Relaxed crystal structures

CaTm2Te4 (P2/m), relaxed in r2SCAN:
{"group": "P2/m", "cell": {"a": 7.446, "b": 4.355, "c": 7.695, "beta": 107.76}, "sites": [["Ca", "1a", 0, 0, 0], ["Tm", "1f", 0, 0.5, 0.5], ["Tm", "1g", 0.5, 0, 0.5], ["Te", "2m", 0.2443, 0, 0.7344], ["Te", "2n", 0.2614, 0.5, 0.2586]]}
